Relaxed structures from a DFT study of CO adsorbed on bare GaN(10-10)

They can include metastable forms and reference structures, such as a clean host or a free molecule. Learned potentials proposed many of the starting structures, and made any amorphous part.

A slab (CGa48N48O), relaxed in r2SCAN+rVV10 with the first 48 atoms held:
98
Lattice="10.8451 0 0 -4.9375 9.0948 0 0 0 26" pbc="T T F"
N 8.517 0.959 5
N 0.464 2.475 5
N 3.256 3.991 5
N 6.048 5.507 5
N -2.005 7.022 5
N 0.787 8.538 5
Ga 1.319 0.9 5.248
Ga 4.111 2.416 5.248
Ga 6.903 3.932 5.249
Ga -1.15 5.448 5.248
Ga 1.642 6.963 5.248
Ga 4.434 8.479 5.248
Ga 6.825 0.746 5.797
Ga -1.228 2.262 5.797
Ga 1.564 3.777 5.797
Ga 4.356 5.293 5.797
Ga -3.697 6.809 5.797
Ga -0.904 8.325 5.797
N 3.105 0.939 5.881
N 5.897 2.455 5.882
N -2.155 3.97 5.882
N 0.637 5.486 5.881
N 3.429 7.002 5.881
N -4.624 8.518 5.881
N 7.118 0.207 7.729
N -0.935 1.723 7.729
N 1.857 3.238 7.729
N 4.649 4.754 7.729
N -3.404 6.27 7.729
N -0.612 7.786 7.729
Ga -0.011 0.02 7.779
Ga 2.781 1.536 7.779
Ga 5.574 3.052 7.779
Ga -2.48 4.567 7.779
Ga 0.313 6.083 7.779
Ga 3.105 7.599 7.779
N 1.699 0.199 8.649
Ga 8.215 1.515 8.622
N 4.491 1.715 8.649
Ga 0.163 3.03 8.622
N 7.283 3.232 8.65
Ga 2.955 4.546 8.622
N -0.769 4.747 8.649
Ga 5.747 6.062 8.622
N 2.023 6.262 8.649
Ga -2.306 7.577 8.622
N 4.815 7.778 8.649
Ga 0.486 9.093 8.622
Ga 1.397 0.752 10.504
N 8.505 0.959 10.485
Ga 4.186 2.277 10.497
N 0.465 2.467 10.48
Ga 6.984 3.786 10.505
N 3.257 3.99 10.479
Ga -1.08 5.311 10.505
N 6.054 5.502 10.48
Ga 1.718 6.824 10.504
N -1.998 7.032 10.486
Ga 4.511 8.346 10.505
N 0.788 8.537 10.475
Ga 9.596 2.289 11.35
Ga 1.541 3.815 11.34
Ga 4.338 5.334 11.34
Ga -3.708 6.842 11.35
Ga 6.792 0.756 11.385
N 3.102 0.969 11.404
N 5.874 2.474 11.404
N 8.675 3.994 11.402
N 0.62 5.511 11.388
N 3.417 7.03 11.388
Ga -0.895 8.359 11.385
N -4.636 8.544 11.402
N 7.126 0.167 13.244
N 9.924 1.691 13.249
N 1.862 3.22 13.236
N 4.661 4.74 13.236
N -3.385 6.241 13.249
N -0.583 7.757 13.244
Ga 2.743 1.495 13.27
Ga 5.628 3.062 13.27
Ga 8.382 4.53 13.338
Ga 0.32 6.035 13.311
Ga 3.141 7.566 13.311
Ga -4.926 9.081 13.338
Ga 8.133 1.632 13.877
Ga 0.077 3.169 13.882
Ga 2.876 4.691 13.884
Ga 5.677 6.209 13.882
Ga -2.36 7.711 13.877
N 1.714 0.193 14.127
N 4.454 1.783 14.084
N 7.281 3.215 14.127
N -0.773 4.742 14.131
N 2.016 6.274 14.112
N 4.821 7.779 14.131
Ga 0.579 8.921 14.263
C 4.714 1.304 15.348
O 4.484 1.726 16.439
